Relaxed surfaces of BiZnO3 (R3)

Miller indices refer to the conventional cell with roughly a = 5.7 Å, c = 14.5 Å. A slab's termination, or an adsorbate's site, needn't be the most stable one. Unless it was free, the lattice is the bulk crystal's, which may come from another functional.

A (01-12) slab (6 Bi, 18 O and 6 Zn atoms), relaxed in r2SCAN with the first 10 atoms held:
30
Lattice="5.5682 0 0 0 5.7126 0 0 0 24.8697" pbc="T T F"
O 3.693 2.684 11.216
O 4.586 5.464 11.417
Zn 2.784 0.648 11.574
Bi 0 3.561 11.612
O 1.558 4.902 12.242
O 1.082 1.91 12.353
Zn 0 0.351 13.316
Bi 2.784 3.329 13.399
O 4.992 3.945 13.648
O 3.578 1.024 13.654
Bi 2.653 0.491 7.414
O 2.072 2.543 7.526
O 0.686 5.233 7.489
Zn 0.326 3.231 7.89
O 4.579 1.826 8.493
O 3.858 4.719 8.715
Zn 2.941 3.029 9.315
Bi 5.506 0.158 9.369
O 1.916 0.877 9.643
O 0.854 3.835 9.755
O 0.801 0.092 15.24
O 1.759 2.732 15.226
Bi 2.759 0.823 15.613
Zn 5.493 3.578 15.643
O 4.32 2.081 16.302
O 3.763 4.829 16.283
Zn 2.517 3.39 17.016
O 0.784 4.137 17.433
Bi 0.067 0.403 17.516
O 2.017 1.331 17.526

A (2-1-13) slab (10 Bi, 30 O and 10 Zn atoms), relaxed in r2SCAN with the first 16 atoms held:
50
Lattice="5.7126 0 0 2.7137 9.2548 0 0 0 26.038" pbc="T T F"
Zn 3.077 0.773 10.862
O 7.052 8.156 10.892
O 6.167 4.823 11.041
Bi 2.759 4.216 11.613
Bi 2.991 7.499 12.027
O 4.894 6.696 12.626
O 3.375 1.076 12.836
Zn 5.493 1.739 12.887
O 4.332 3.608 13.185
O 2.114 5.976 13.192
O 1.34 3.131 13.291
Zn 5.79 5.002 13.26
O 3.168 9.052 13.44
Bi 5.473 8.446 14.011
Bi 2.991 2.473 14.425
O 4.894 1.671 15.024
Bi 6.047 7.944 7.29
O 2.273 7.441 7.857
O 0.852 1.787 8.09
O 1.743 4.361 8.269
Zn 2.844 2.454 8.403
O 3.569 0.49 8.51
Zn 3.173 5.747 8.549
O 4.214 3.867 8.608
O 5.067 6.756 8.613
Bi 0.033 0.1 9.215
Bi 6.024 3.412 9.422
O 2.152 2.459 10.337
O 3.321 6.096 10.516
Zn 5.571 6.73 10.518
O 5.127 1.737 10.668
O 4.272 8.702 10.794
Zn 2.595 5.948 15.112
O 2.066 0.929 15.505
O 6.106 4.963 15.483
O 7.076 7.573 15.537
O 4.123 7.25 15.564
Zn 2.751 9.101 15.569
O 3.151 4.128 15.736
Bi 5.264 3.208 16.764
Bi 5.663 6.562 16.829
O 0.392 0.017 17.501
Zn 2.239 1.061 17.53
Zn 2.656 4.245 17.759
O 3.719 2.391 17.913
O 1.262 2.864 17.862
O 4.606 5.084 17.874
O 1.804 6.151 17.933
O 5.839 8.395 18.064
Bi 7.796 8.11 18.828

A (01-15) slab (10 Bi, 30 O and 10 Zn atoms), relaxed in r2SCAN with the first 18 atoms held:
50
Lattice="5.5682 0 0 2.7841 9.3216 0 0 0 26.9692" pbc="T T F"
O 1.558 4.963 11.549
Zn 2.784 6.567 11.568
Bi 2.784 3.047 11.922
O 3.693 8.56 12.116
O 4.992 3.497 12.411
O 6.65 7.375 12.812
Bi 5.568 9.184 12.849
Zn 5.568 5.554 13.016
O 1.802 1.666 13.486
O 3.578 6.018 13.609
O 4.342 0.806 13.992
Zn 5.568 2.41 14.011
Bi 2.784 8.211 14.365
O 6.477 4.403 14.559
O 4.992 8.661 14.853
O 3.866 3.218 15.255
Bi 2.784 5.026 15.291
Zn 2.784 1.396 15.459
O 6.517 7.537 7.307
Bi 2.813 8.484 7.544
O 3.844 6.463 8.034
O 4.767 0.684 8.76
O 6.478 4.946 8.765
Zn 2.844 5.15 8.972
Bi 5.617 7.022 9.069
O 4.533 8.873 9.226
Zn 2.985 1.094 9.392
O 3.682 3.463 9.669
O 7.488 7.451 9.951
O 1.23 2.165 10.355
Bi 5.617 3.926 10.384
Zn 0.078 0.238 10.509
O 4.619 5.921 10.717
O 3.668 0.91 11.26
O 7.199 6.792 15.743
O 0.84 1.988 16.285
O 4.098 6.104 16.506
Zn 5.426 7.62 16.502
Bi 5.632 4.085 16.884
O 3.688 0.721 17.075
O 2.233 4.301 17.322
Zn 2.532 6.97 17.594
O 3.793 8.468 17.711
Bi 5.558 0.961 18.045
Zn 2.902 2.592 18.063
O 6.307 7.265 18.237
O 4.789 2.881 18.506
O 1.8 1.4 19.082
Bi 5.525 8.729 19.563
O 4.653 0.199 19.741

A (10-11) slab (6 Bi, 18 O and 6 Zn atoms), relaxed in r2SCAN with the first 10 atoms held:
30
Lattice="5.5682 0 0 -2.7841 4.9883 0 0 0 27.6147" pbc="T T F"
Zn 2.784 1.97 11.795
O 4.586 1.305 12.417
O -1.99 3.858 12.745
Zn 0 3.183 13.08
O 1.558 1.627 13.362
Bi 0 0.317 14.055
O 0.909 4.462 14.518
O -0.576 2.175 14.972
Bi 2.784 1.606 15.315
O -1.702 4.905 15.82
Zn 0.157 0.536 7.876
O -1.643 3.919 7.865
O 0.965 2.248 8.242
O 3.864 0.416 8.272
Zn 2.866 2.087 8.707
Bi -0.053 3.824 9.28
O 3.817 2.873 10.24
O 2.154 0.572 10.402
Bi 2.779 4.958 10.885
O 1.096 3.366 11.11
Zn -0.229 3.576 16.523
O 1.604 2.811 16.929
O 3.325 0.474 17.31
O -1.294 3.176 18.284
Zn 4.764 0.039 18.59
Bi 2.397 1.916 18.594
O 0.615 1.092 19.344
O 1.679 3.499 19.71
O 3.599 1.165 20.058
Bi -0.424 2.822 20.172

A (10-14) slab (8 Bi, 24 O and 8 Zn atoms), relaxed in r2SCAN with the first 18 atoms held:
40
Lattice="5.5682 0 0 0 7.9774 0 0 0 26.0178" pbc="T T F"
O 4.992 4.19 11.091
O 0.794 0.204 11.156
Bi 0 2.142 11.403
Zn 0 6.09 11.458
Bi 2.784 3.919 11.698
Zn 2.784 7.82 11.817
O 3.693 1.715 12.265
O 1.802 5.901 12.348
O 4.342 6.706 12.939
O 1.082 2.823 13.079
O 2.208 0.099 13.946
O 3.578 4.091 14.01
Zn 2.784 1.999 14.312
Bi 2.784 6.028 14.257
Bi 0 7.806 14.552
Zn 0 3.729 14.672
O 0.909 5.601 15.12
O 4.586 1.81 15.202
O 4.748 7.158 7.357
Bi 2.987 6.157 8.164
O 1.93 0.564 8.287
O 3.739 4.075 8.415
Zn 2.859 2.259 8.767
Bi 0.115 7.862 8.993
Zn 5.51 4.222 9.151
O 4.632 1.665 9.473
O 0.919 5.935 9.484
O 1.414 2.963 9.934
O 3.893 6.894 10.03
O 3.93 6.692 15.881
O 1.589 2.818 15.969
O 0.694 0.003 16.725
O 4.712 3.983 16.764
Zn 0.097 5.688 16.979
Bi 5.344 1.898 17.177
Zn 2.595 7.5 17.345
O 3.541 1.148 17.844
Bi 2.523 3.631 17.838
O 1.832 5.72 17.821
O 0.825 2.557 18.745

A (20-25) slab (12 Bi, 36 O and 12 Zn atoms), relaxed in r2SCAN with the first 22 atoms held:
60
Lattice="5.5682 0 0 -2.7841 12.4012 0 0 0 26.5558" pbc="T T F"
Zn 2.784 9.973 11.155
O -1.99 12.078 11.343
Zn 0 11.574 11.904
Bi 0 1.505 12.029
O 3.866 6.42 11.981
O -0.982 9.584 11.978
O -0.576 3.57 12.198
Bi 2.784 3.167 12.726
O 1.558 10.231 12.739
O 3.693 0.891 12.77
Zn 0 5.335 12.992
O 0.794 7.44 13.18
Zn 2.784 6.936 13.74
O 1.082 1.782 13.817
O 1.802 4.946 13.815
Bi 0 9.268 13.866
O -0.576 11.333 14.034
O -1.226 5.593 14.575
O -1.875 8.654 14.606
Bi 2.784 10.93 14.562
Zn 2.784 0.697 14.828
O 3.578 2.802 15.016
O 1.96 11.964 7.423
O 1.05 8.779 7.753
Bi 0.2 10.836 7.986
Zn 0.255 7.078 8.072
O 1.93 0.641 8.616
O 1.259 5.586 8.623
O -1.585 7.136 8.633
Zn 2.774 8.706 8.58
Bi -2.678 12.269 9.183
O -1.855 10.289 9.258
Zn 2.836 2.156 9.53
O 3.716 4.126 9.698
O 4.63 1.517 10.004
Bi 2.764 5.974 10.041
O 1.109 11.112 9.968
Zn 0.051 4.121 10.235
O 2.194 8.091 10.438
O 1.405 2.633 10.747
Bi -0.005 7.732 11.062
O 0.99 5.592 11.209
O 4.61 0.272 15.573
O 1.078 9.531 15.629
Bi 2.64 4.586 15.722
O 2.051 6.709 15.801
Zn -0.231 2.336 15.983
O 0.828 3.926 16.411
Zn 2.916 8.325 16.465
O 1.566 0.897 16.638
Bi -0.22 6.126 16.634
O -2.187 10.432 16.712
Zn -0.254 9.921 17.257
O 3.743 4.848 17.377
O -0.952 8.121 17.364
Bi 2.538 12.168 17.559
O 4.588 1.676 17.81
O 0.633 11.472 18.11
Bi 2.492 1.083 18.537
O -1.881 12.103 19.194

A (0001) slab (6 Bi, 18 O and 6 Zn atoms), relaxed in r2SCAN with the first 10 atoms held:
30
Lattice="5.5682 0 0 -2.7841 4.8222 0 0 0 27.892" pbc="T T F"
Zn 0 3.215 11.952
O 3.866 0.066 12.699
O 0.909 1.441 12.699
O 3.578 3.315 12.699
Bi 2.784 1.607 13.647
Bi 0 0 14.461
O 2.208 0.141 15.111
O 4.342 1.842 15.111
O 1.802 2.84 15.111
Zn 0 3.215 15.94
Zn 0 0 7.951
O 3.663 0.023 7.992
O 0.973 1.638 7.992
O 3.716 3.16 7.992
Bi 0 3.215 8.936
Bi 2.784 1.607 9.552
O -0.618 1.742 10.39
O 1.585 3.416 10.39
O -0.967 4.487 10.39
Zn 0 0 11.247
Zn 2.784 1.607 16.635
O 0.814 1.689 17.451
O -1.728 3.273 17.451
O 0.915 4.682 17.451
Bi 0 0 18.45
Bi 0 3.215 19.162
O 1.591 0.194 19.821
O 4.605 1.281 19.821
Zn 2.784 1.607 19.827
O 2.157 3.348 19.821

A (4-3-14) slab (18 Bi, 54 O and 18 Zn atoms), relaxed in r2SCAN with the first 34 atoms held:
90
Lattice="7.9774 0 0 -0.4084 12.7033 0 0 0 25.5431" pbc="T T F"
O 3.682 2.095 10.806
O 3.583 5.339 10.797
O 1.067 3.393 11.023
O 1.668 10.383 10.984
O 1.968 7.5 11.395
Zn 1.683 5.262 11.476
Bi 5.632 5.311 11.452
Zn -0.251 11.29 11.634
Bi 3.65 11.398 11.581
O 1.064 0.493 11.908
O 7.47 9.125 12.048
O 7.569 5.881 12.057
O 5.963 1.466 12.235
O 4.954 7.179 12.275
O 5.854 11.286 12.647
Zn 5.57 9.048 12.727
Bi 1.541 9.097 12.703
Bi -0.032 2.48 12.832
Zn 4.044 2.373 12.885
O 4.951 4.279 13.159
O 3.787 0.207 13.3
O 3.478 9.667 13.308
O 1.872 5.252 13.486
O 0.863 10.965 13.526
O 2.172 2.369 13.898
Zn 1.888 0.131 13.978
Bi 5.836 0.18 13.954
Zn -0.047 6.159 14.136
Bi 3.854 6.266 14.084
O 0.86 8.065 14.41
O 7.773 0.75 14.559
O 7.674 3.993 14.551
O 5.759 9.038 14.737
O 5.158 2.048 14.777
O 5.671 11.884 7.373
O 4.104 5.218 7.701
Bi 1.909 6.713 7.71
Bi -0.299 12.464 7.886
O 6.089 8.551 8.148
Zn 5.026 6.916 8.187
O 3.414 10.671 8.151
Zn 4.187 0.037 8.252
O 4.863 1.923 8.326
O 0.896 8.476 8.277
O 2.012 3.063 8.628
O 3.358 7.714 8.789
Bi 5.361 10.35 8.815
O 2.29 0.036 8.936
Bi 3.992 3.654 9.038
Zn 2.039 9.774 9.104
O 7.756 1.39 9.278
O 0.866 5.767 9.309
Zn 0.024 4.013 9.446
O 7.36 11.021 9.426
O 6.048 6.321 9.697
O 4.86 12.265 9.904
O 6.107 3.641 10.119
Bi 7.685 7.764 10.08
Zn 5.889 1.43 10.181
Bi 1.76 1.545 10.188
Zn 3.776 7.678 10.704
O 4.728 9.504 10.681
Zn 5.798 3.982 15.047
O 6.029 6.225 15.026
Bi 1.727 3.924 15.241
Zn 3.959 9.917 15.421
Bi -0.28 10.077 15.423
O 3.691 4.562 15.625
O 4.839 11.777 15.557
O 3.566 7.565 15.971
O 2.097 9.992 16.243
O 2.425 0.403 16.317
O 0.953 5.675 16.31
Zn 1.643 7.786 16.282
Zn 0.161 1.047 16.549
Bi 5.683 7.732 16.591
O -0.223 8.313 16.846
Bi 4.424 1.316 16.925
O 0.911 2.911 16.888
O 6.198 3.749 16.936
O -0.287 11.735 17.096
O 5.109 9.614 17.295
O 6.386 0.951 17.393
Zn 4.526 4.6 17.508
Zn 5.689 11.559 17.461
Bi 7.778 4.614 17.832
Bi 1.878 11.438 17.765
O 3.698 2.902 17.953
O 5.604 6.181 17.971
O 3.887 12.273 18.121

A (0001) slab (4 Bi, 12 O and 4 Zn atoms), relaxed in r2SCAN with the first 11 atoms held:
20
Lattice="5.5682 0 0 -2.7841 4.8222 0 0 0 23.1699" pbc="T T F"
Zn 0 3.215 6.831
O 2.167 0.133 6.854
O 4.37 1.81 6.854
O 1.816 2.879 6.854
Bi 0 0 7.489
Bi 2.784 1.607 8.229
O 3.866 0.066 9.221
O 0.909 1.441 9.221
O 3.578 3.315 9.221
Zn 0 3.215 9.968
Zn 0 0 10.702
O -0.615 1.743 11.538
O 1.582 3.418 11.538
O -0.967 4.483 11.538
Bi 2.784 1.607 12.367
Bi 0 3.215 12.995
O 3.662 0.025 13.935
O 0.974 1.638 13.935
O 3.716 3.159 13.935
Zn 0 0 13.979

A (0001) slab with H added as an adsorbate (4 Bi, 1 H, 12 O and 4 Zn atoms, net moment 1 μB), relaxed in r2SCAN with the first 11 atoms held:
21
Lattice="5.5682 0 0 -2.7841 4.8222 0 0 0 23.1699" pbc="T T F"
Zn 0 0 6.783
O 3.656 0.073 6.809
O 1.019 1.62 6.809
O 3.677 3.13 6.809
Bi 0 3.215 7.657
Bi 2.784 1.607 8.489
O -0.576 1.748 9.139
O 1.558 3.449 9.139
O -0.982 4.447 9.139
Zn 0 0 9.968
Zn 0 3.215 10.702
O 0.748 1.43 11.424
O 3.656 3.294 11.507
O 1.137 4.718 11.627
Bi 2.723 1.63 12.42
Bi 2.738 4.806 13.197
O 1.745 2.943 13.91
O 4.313 1.648 14.007
Zn -0.082 3.079 14.271
O -0.647 4.817 14.676
H 2.83 0.578 15.016

A (0001) slab with H added as an adsorbate (4 Bi, 1 H, 12 O and 4 Zn atoms, net moment 1 μB), relaxed in r2SCAN with the first 11 atoms held:
21
Lattice="5.5682 0 0 -2.7841 4.8222 0 0 0 23.1699" pbc="T T F"
Zn 0 3.215 6.831
O 2.167 0.133 6.854
O 4.37 1.81 6.854
O 1.816 2.879 6.854
Bi 0 0 7.489
Bi 2.784 1.607 8.229
O 3.866 0.066 9.221
O 0.909 1.441 9.221
O 3.578 3.315 9.221
Zn 0 3.215 9.968
Zn 0 0 10.702
O -0.924 4.467 11.44
O 1.646 3.338 11.496
O -0.672 1.718 11.571
Bi 2.71 1.591 12.186
Bi -0.025 3.138 13.197
O 1.196 1.327 13.746
O 3.422 2.917 13.833
Zn 2.859 4.685 13.971
O 3.857 0.322 14.316
H 3.651 1.188 14.7

A (0001) slab with H added as an adsorbate (4 Bi, 1 H, 12 O and 4 Zn atoms, net moment 1 μB), relaxed in r2SCAN with the first 11 atoms held:
21
Lattice="5.5682 0 0 -2.7841 4.8222 0 0 0 23.1699" pbc="T T F"
Zn 0 3.215 6.831
O 2.167 0.133 6.854
O 4.37 1.81 6.854
O 1.816 2.879 6.854
Bi 0 0 7.489
Bi 2.784 1.607 8.229
O 3.866 0.066 9.221
O 0.909 1.441 9.221
O 3.578 3.315 9.221
Zn 0 3.215 9.968
Zn 0 0 10.702
O -0.912 4.501 11.39
O 1.704 3.259 11.483
O -0.714 1.729 11.566
Bi 2.715 1.575 12.23
Bi -0.003 3.134 13.232
O 1.037 1.272 13.783
O 3.529 2.796 13.881
Zn 2.902 4.584 14.344
O 1.297 4.325 15.256
H 1.427 3.562 15.83

A (0001) slab (4 Bi, 12 O and 4 Zn atoms), relaxed in r2SCAN with the first 11 atoms held:
20
Lattice="5.5682 0 0 -2.7841 4.8222 0 0 0 23.1699" pbc="T T F"
Zn 0 0 6.783
O 3.656 0.073 6.809
O 1.019 1.62 6.809
O 3.677 3.13 6.809
Bi 0 3.215 7.657
Bi 2.784 1.607 8.489
O -0.576 1.748 9.139
O 1.558 3.449 9.139
O -0.982 4.447 9.139
Zn 0 0 9.968
Zn 0 3.215 10.702
O 3.838 0.057 11.494
O 0.915 1.471 11.495
O 3.6 3.295 11.495
Bi 2.785 1.607 12.494
Bi 0 0 13.205
O 2.157 0.133 13.866
O 4.375 1.802 13.865
O 1.821 2.888 13.865
Zn 0 3.215 13.869

A (0001) slab (4 Bi, 12 O and 4 Zn atoms), relaxed in HSE06+D4 with the first 11 atoms held:
20
Lattice="5.5682 0 0 -2.7841 4.8222 0 0 0 23.1699" pbc="T T F"
Zn 0 0 6.783
O 3.656 0.073 6.809
O 1.019 1.62 6.809
O 3.677 3.13 6.809
Bi 0 3.215 7.657
Bi 2.784 1.607 8.489
O -0.576 1.748 9.139
O 1.558 3.449 9.139
O -0.982 4.447 9.139
Zn 0 0 9.968
Zn 0 3.215 10.702
O 3.822 0.074 11.484
O 0.937 1.476 11.484
O 3.593 3.273 11.484
Bi 2.784 1.607 12.47
Bi 0 0 13.149
O 2.148 0.133 13.804
O 4.379 1.794 13.804
O 1.825 2.895 13.804
Zn 0 3.215 13.849
